Relaxed structures from a DFT study of Mo(CH2CCH2) adsorbed on Mo(321)

They can include metastable forms and reference structures, such as a clean host or a free molecule. Learned potentials proposed many of the starting structures, and made any amorphous part.

A slab (C3H4Mo67), relaxed in rev-vdW-DF2 with the first 30 atoms held:
74
Lattice="9.9571 0 0 -1.9914 11.1768 0 0 0 25" pbc="T T F"
Mo 0 0 6
Mo 7.966 1.863 6
Mo 5.974 3.726 6
Mo 3.983 5.588 6
Mo 1.991 7.451 6
Mo 0 9.314 6
Mo 2.987 0.532 6.841
Mo 0.996 2.395 6.841
Mo 8.961 4.258 6.841
Mo 6.97 6.121 6.841
Mo 4.978 7.983 6.841
Mo 2.987 9.846 6.841
Mo 5.974 1.065 7.683
Mo 3.983 2.927 7.683
Mo 1.991 4.79 7.683
Mo 0 6.653 7.683
Mo 7.966 8.516 7.683
Mo 5.974 10.379 7.683
Mo 8.961 1.597 8.525
Mo 6.97 3.46 8.525
Mo 4.978 5.322 8.525
Mo 2.987 7.185 8.525
Mo 0.996 9.048 8.525
Mo -0.996 10.911 8.525
Mo 3.983 0.266 9.366
Mo 1.991 2.129 9.366
Mo 0 3.992 9.366
Mo 7.966 5.854 9.366
Mo 5.974 7.717 9.366
Mo 3.983 9.58 9.366
Mo 6.992 0.794 10.22
Mo 5.003 2.654 10.214
Mo 3.011 4.51 10.205
Mo 1.013 6.379 10.209
Mo -0.989 8.24 10.18
Mo 6.98 10.105 10.244
Mo 0.012 10.616 11.037
Mo 0.045 1.316 11.079
Mo 8.009 3.167 11.073
Mo 6.019 5.029 11.066
Mo 4.022 6.901 11.065
Mo 2.017 8.777 11.066
Mo 3.018 1.831 11.931
Mo 1.04 3.701 11.901
Mo -0.951 5.564 11.899
Mo 7.009 7.424 11.9
Mo 5.022 9.297 11.9
Mo 3.039 11.151 11.914
Mo 0.005 7.994 12.727
Mo 7.961 9.841 12.747
Mo 7.994 0.538 12.793
Mo 6.009 2.368 12.777
Mo 4.024 4.251 12.753
Mo 2.041 6.071 12.782
Mo 1.016 1.119 13.547
Mo 8.944 2.941 13.498
Mo 6.959 4.818 13.508
Mo 4.994 6.635 13.496
Mo 2.96 8.446 13.528
Mo 0.935 10.406 13.634
Mo 3.964 1.689 14.246
Mo 5.928 8.995 14.196
Mo 3.909 10.841 14.238
Mo 1.984 3.469 14.253
Mo 0.013 5.312 14.254
Mo 7.998 7.125 14.26
Mo 0.964 7.927 14.984
C -0.582 10.612 15.417
H -1.481 9.992 15.514
C 0.693 9.946 15.698
C 1.844 10.894 15.72
H 1.269 0.452 15.862
H 3.573 0.688 16.23
H 2.764 10.467 16.195

A slab (C3H4Mo67), relaxed in rev-vdW-DF2 with the first 30 atoms held:
74
Lattice="9.9571 0 0 -1.9914 11.1768 0 0 0 25" pbc="T T F"
Mo 0 0 6
Mo 7.966 1.863 6
Mo 5.974 3.726 6
Mo 3.983 5.588 6
Mo 1.991 7.451 6
Mo 0 9.314 6
Mo 2.987 0.532 6.841
Mo 0.996 2.395 6.841
Mo 8.961 4.258 6.841
Mo 6.97 6.121 6.841
Mo 4.978 7.983 6.841
Mo 2.987 9.846 6.841
Mo 5.974 1.065 7.683
Mo 3.983 2.927 7.683
Mo 1.991 4.79 7.683
Mo 0 6.653 7.683
Mo 7.966 8.516 7.683
Mo 5.974 10.379 7.683
Mo 8.961 1.597 8.525
Mo 6.97 3.46 8.525
Mo 4.978 5.322 8.525
Mo 2.987 7.185 8.525
Mo 0.996 9.048 8.525
Mo -0.996 10.911 8.525
Mo 3.983 0.266 9.366
Mo 1.991 2.129 9.366
Mo 0 3.992 9.366
Mo 7.966 5.854 9.366
Mo 5.974 7.717 9.366
Mo 3.983 9.58 9.366
Mo 6.996 0.789 10.207
Mo 4.998 2.653 10.211
Mo 2.992 4.518 10.186
Mo 1.002 6.378 10.236
Mo -0.979 8.246 10.228
Mo 6.994 10.109 10.221
Mo 6.006 5.031 11.038
Mo 3.998 6.898 11.046
Mo 0.051 1.302 11.071
Mo 8.009 3.179 11.065
Mo 2.024 8.758 11.069
Mo 0.035 10.625 11.076
Mo 3.036 1.853 11.912
Mo 1.031 3.713 11.905
Mo -0.954 5.595 11.913
Mo 6.991 7.43 11.887
Mo 5.012 9.3 11.902
Mo 3.03 11.155 11.909
Mo 3.987 4.279 12.743
Mo 8.003 0.51 12.769
Mo 6.032 2.338 12.773
Mo 1.982 6.114 12.771
Mo 0.036 8 12.793
Mo 7.975 9.799 12.801
Mo 1.003 1.082 13.51
Mo 8.993 2.918 13.471
Mo 6.955 4.744 13.514
Mo 4.92 6.694 13.504
Mo 2.96 8.553 13.484
Mo 0.958 10.397 13.489
Mo 5.938 9.034 14.245
Mo 3.955 10.875 14.242
Mo 4.038 1.661 14.283
Mo 2.025 3.431 14.266
Mo -0.073 5.291 14.255
Mo 7.877 7.126 14.331
Mo 5.028 4.071 14.948
C 6.818 5.652 15.595
H 4.903 6.748 15.676
C 6.021 6.882 15.812
C 8.198 5.711 16.09
H 8.723 4.726 16.155
H 6.141 7.402 16.777
H 8.417 6.341 16.968

A slab (C3H4Mo67), relaxed in rev-vdW-DF2 with the first 30 atoms held:
74
Lattice="9.9571 0 0 -1.9914 11.1768 0 0 0 25" pbc="T T F"
Mo 0 0 6
Mo 7.966 1.863 6
Mo 5.974 3.726 6
Mo 3.983 5.588 6
Mo 1.991 7.451 6
Mo 0 9.314 6
Mo 2.987 0.532 6.841
Mo 0.996 2.395 6.841
Mo 8.961 4.258 6.841
Mo 6.97 6.121 6.841
Mo 4.978 7.983 6.841
Mo 2.987 9.846 6.841
Mo 5.974 1.065 7.683
Mo 3.983 2.927 7.683
Mo 1.991 4.79 7.683
Mo 0 6.653 7.683
Mo 7.966 8.516 7.683
Mo 5.974 10.379 7.683
Mo 8.961 1.597 8.525
Mo 6.97 3.46 8.525
Mo 4.978 5.322 8.525
Mo 2.987 7.185 8.525
Mo 0.996 9.048 8.525
Mo -0.996 10.911 8.525
Mo 3.983 0.266 9.366
Mo 1.991 2.129 9.366
Mo 0 3.992 9.366
Mo 7.966 5.854 9.366
Mo 5.974 7.717 9.366
Mo 3.983 9.58 9.366
Mo 6.987 0.785 10.217
Mo 4.994 2.652 10.21
Mo 2.995 4.523 10.189
Mo 1.009 6.385 10.223
Mo -0.976 8.249 10.215
Mo 6.988 10.109 10.22
Mo 0.028 1.306 11.068
Mo 8.009 3.169 11.072
Mo 6.01 5.037 11.056
Mo 4.013 6.897 11.061
Mo 2.039 8.763 11.066
Mo 0.037 10.621 11.063
Mo 2.996 1.853 11.854
Mo 1.017 3.717 11.878
Mo -0.94 5.576 11.895
Mo 7.016 7.431 11.912
Mo 5.013 9.286 11.923
Mo 3.01 11.162 11.931
Mo 3.985 4.243 12.743
Mo 7.969 0.51 12.779
Mo 6.009 2.369 12.779
Mo 2.003 6.112 12.758
Mo 0.01 7.992 12.772
Mo 7.977 9.834 12.771
Mo 1.01 1.093 13.472
Mo 8.987 2.924 13.488
Mo 6.986 4.799 13.509
Mo 4.928 6.664 13.543
Mo 2.954 8.546 13.5
Mo 0.955 10.374 13.484
Mo -0.001 5.291 14.209
Mo 7.944 7.169 14.235
Mo 5.95 9.005 14.238
Mo 3.948 1.568 14.349
Mo 2.031 3.442 14.29
Mo 3.941 10.905 14.292
Mo 5.108 4.03 14.949
C 5.26 1.073 16.225
H 6.37 1.122 16.223
C 4.595 2.373 16.229
C 3.15 2.381 16.366
H 2.677 3.374 16.564
H 4.861 0.305 16.908
H 2.637 1.586 16.928

A slab (C3H4Mo67), relaxed in rev-vdW-DF2 with the first 30 atoms held:
74
Lattice="9.9571 0 0 -1.9914 11.1768 0 0 0 25" pbc="T T F"
Mo 0 0 6
Mo 7.966 1.863 6
Mo 5.974 3.726 6
Mo 3.983 5.588 6
Mo 1.991 7.451 6
Mo 0 9.314 6
Mo 2.987 0.532 6.841
Mo 0.996 2.395 6.841
Mo 8.961 4.258 6.841
Mo 6.97 6.121 6.841
Mo 4.978 7.983 6.841
Mo 2.987 9.846 6.841
Mo 5.974 1.065 7.683
Mo 3.983 2.927 7.683
Mo 1.991 4.79 7.683
Mo 0 6.653 7.683
Mo 7.966 8.516 7.683
Mo 5.974 10.379 7.683
Mo 8.961 1.597 8.525
Mo 6.97 3.46 8.525
Mo 4.978 5.322 8.525
Mo 2.987 7.185 8.525
Mo 0.996 9.048 8.525
Mo -0.996 10.911 8.525
Mo 3.983 0.266 9.366
Mo 1.991 2.129 9.366
Mo 0 3.992 9.366
Mo 7.966 5.854 9.366
Mo 5.974 7.717 9.366
Mo 3.983 9.58 9.366
Mo 6.99 0.797 10.229
Mo 4.998 2.65 10.211
Mo 2.989 4.516 10.168
Mo 1.003 6.389 10.22
Mo -0.977 8.249 10.219
Mo 6.988 10.113 10.221
Mo 4.019 6.897 11.046
Mo 0.036 1.308 11.078
Mo 7.996 3.173 11.071
Mo 6.024 5.041 11.058
Mo 2.038 8.763 11.064
Mo 0.042 10.618 11.068
Mo 0.993 3.735 11.843
Mo 3.009 1.833 11.905
Mo -0.965 5.589 11.893
Mo 7.019 7.444 11.909
Mo 5.013 9.287 11.922
Mo 3.024 11.171 11.927
Mo 3.956 4.254 12.654
Mo 1.992 6.118 12.747
Mo 7.972 0.522 12.772
Mo 0.011 7.976 12.778
Mo 7.977 9.838 12.768
Mo 6.002 2.405 12.863
Mo 0.975 1.08 13.482
Mo 9.003 2.956 13.482
Mo 7.027 4.828 13.513
Mo 2.967 8.541 13.484
Mo 0.962 10.386 13.492
Mo 4.976 6.617 13.557
Mo 7.963 7.169 14.235
Mo 5.941 9.025 14.232
Mo 3.969 1.565 14.311
Mo 2.019 3.475 14.311
Mo 0.079 5.284 14.313
Mo 3.94 10.898 14.251
Mo 4.695 4.298 14.938
C 2.962 4.049 16.171
C 1.712 4.804 16.209
H 1.816 5.901 16.19
C 2.81 2.596 16.273
H 3.747 2.01 16.489
H 1.979 2.161 16.848
H 0.955 4.444 16.927

A slab (C3H4Mo67), relaxed in rev-vdW-DF2 with the first 30 atoms held:
74
Lattice="9.9571 0 0 -1.9914 11.1768 0 0 0 25" pbc="T T F"
Mo 0 0 6
Mo 7.966 1.863 6
Mo 5.974 3.726 6
Mo 3.983 5.588 6
Mo 1.991 7.451 6
Mo 0 9.314 6
Mo 2.987 0.532 6.841
Mo 0.996 2.395 6.841
Mo 8.961 4.258 6.841
Mo 6.97 6.121 6.841
Mo 4.978 7.983 6.841
Mo 2.987 9.846 6.841
Mo 5.974 1.065 7.683
Mo 3.983 2.927 7.683
Mo 1.991 4.79 7.683
Mo 0 6.653 7.683
Mo 7.966 8.516 7.683
Mo 5.974 10.379 7.683
Mo 8.961 1.597 8.525
Mo 6.97 3.46 8.525
Mo 4.978 5.322 8.525
Mo 2.987 7.185 8.525
Mo 0.996 9.048 8.525
Mo -0.996 10.911 8.525
Mo 3.983 0.266 9.366
Mo 1.991 2.129 9.366
Mo 0 3.992 9.366
Mo 7.966 5.854 9.366
Mo 5.974 7.717 9.366
Mo 3.983 9.58 9.366
Mo 6.981 0.796 10.187
Mo 4.986 2.656 10.224
Mo 3.003 4.524 10.227
Mo 1.018 6.38 10.227
Mo -0.973 8.246 10.216
Mo 6.994 10.099 10.203
Mo 0.045 1.308 11.063
Mo 7.99 3.175 11.052
Mo 6.011 5.031 11.069
Mo 4.017 6.904 11.072
Mo 2.032 8.754 11.073
Mo 0.031 10.633 11.071
Mo 3.039 1.856 11.903
Mo 1.029 3.705 11.918
Mo -0.973 5.573 11.899
Mo 7.013 7.431 11.905
Mo 5.018 9.295 11.9
Mo 3.005 11.159 11.892
Mo 7.954 0.541 12.675
Mo 5.962 2.388 12.761
Mo 4.018 4.292 12.781
Mo 2.01 6.098 12.799
Mo 0.027 7.967 12.773
Mo 8 9.829 12.808
Mo 8.89 2.889 13.531
Mo 6.957 4.82 13.478
Mo 4.944 6.678 13.49
Mo 2.979 8.528 13.508
Mo 1.02 10.394 13.479
Mo 0.991 1.052 13.569
Mo 3.982 1.582 14.217
Mo 1.894 3.378 14.273
Mo -0.093 5.343 14.258
Mo 7.949 7.158 14.253
Mo 5.982 9.061 14.272
Mo 4.06 10.89 14.254
Mo 8.847 0.322 14.984
C 0.427 2.135 15.511
H 9.081 3.967 15.638
C 0.226 3.606 15.779
C 0.203 1.179 16.558
H 0.905 0.343 16.688
H 0.453 3.858 16.83
H 9.671 1.518 17.485

A slab (C3H4Mo67), relaxed in rev-vdW-DF2 with the first 30 atoms held:
74
Lattice="9.9571 0 0 -1.9914 11.1768 0 0 0 25" pbc="T T F"
Mo 0 0 6
Mo 7.966 1.863 6
Mo 5.974 3.726 6
Mo 3.983 5.588 6
Mo 1.991 7.451 6
Mo 0 9.314 6
Mo 2.987 0.532 6.841
Mo 0.996 2.395 6.841
Mo 8.961 4.258 6.841
Mo 6.97 6.121 6.841
Mo 4.978 7.983 6.841
Mo 2.987 9.846 6.841
Mo 5.974 1.065 7.683
Mo 3.983 2.927 7.683
Mo 1.991 4.79 7.683
Mo 0 6.653 7.683
Mo 7.966 8.516 7.683
Mo 5.974 10.379 7.683
Mo 8.961 1.597 8.525
Mo 6.97 3.46 8.525
Mo 4.978 5.322 8.525
Mo 2.987 7.185 8.525
Mo 0.996 9.048 8.525
Mo -0.996 10.911 8.525
Mo 3.983 0.266 9.366
Mo 1.991 2.129 9.366
Mo 0 3.992 9.366
Mo 7.966 5.854 9.366
Mo 5.974 7.717 9.366
Mo 3.983 9.58 9.366
Mo 6.982 0.797 10.212
Mo 4.996 2.659 10.222
Mo 3.006 4.509 10.225
Mo 1.02 6.376 10.213
Mo -0.989 8.24 10.169
Mo 6.978 10.109 10.226
Mo 0.02 1.327 11.023
Mo 8.006 3.172 11.076
Mo 6.015 5.04 11.074
Mo 4.017 6.892 11.076
Mo 2.032 8.769 11.065
Mo 0.025 10.628 11.058
Mo 3.02 1.838 11.919
Mo 1.026 3.693 11.922
Mo -0.952 5.572 11.904
Mo 6.995 7.437 11.88
Mo 5.018 9.29 11.902
Mo 3.05 11.161 11.912
Mo 0.001 7.998 12.687
Mo 7.96 9.859 12.731
Mo 7.987 0.556 12.778
Mo 6.036 2.412 12.765
Mo 4.001 4.225 12.799
Mo 2.028 6.071 12.826
Mo 0.952 1.047 13.523
Mo 8.972 2.945 13.494
Mo 6.957 4.844 13.515
Mo 4.974 6.643 13.504
Mo 2.965 8.499 13.546
Mo 1.002 10.399 13.607
Mo 7.957 7.183 14.241
Mo 5.96 9.008 14.201
Mo 3.986 10.921 14.229
Mo 3.945 1.577 14.264
Mo 1.961 3.48 14.336
Mo 0.036 5.353 14.28
Mo 0.809 7.976 14.928
C 2.062 0.401 15.295
C 0.332 10.22 15.801
C 2.497 1.671 15.94
H -0.605 9.635 15.971
H 1.616 2.358 16.145
H 1.028 10.171 16.658
H 3.051 1.603 16.896
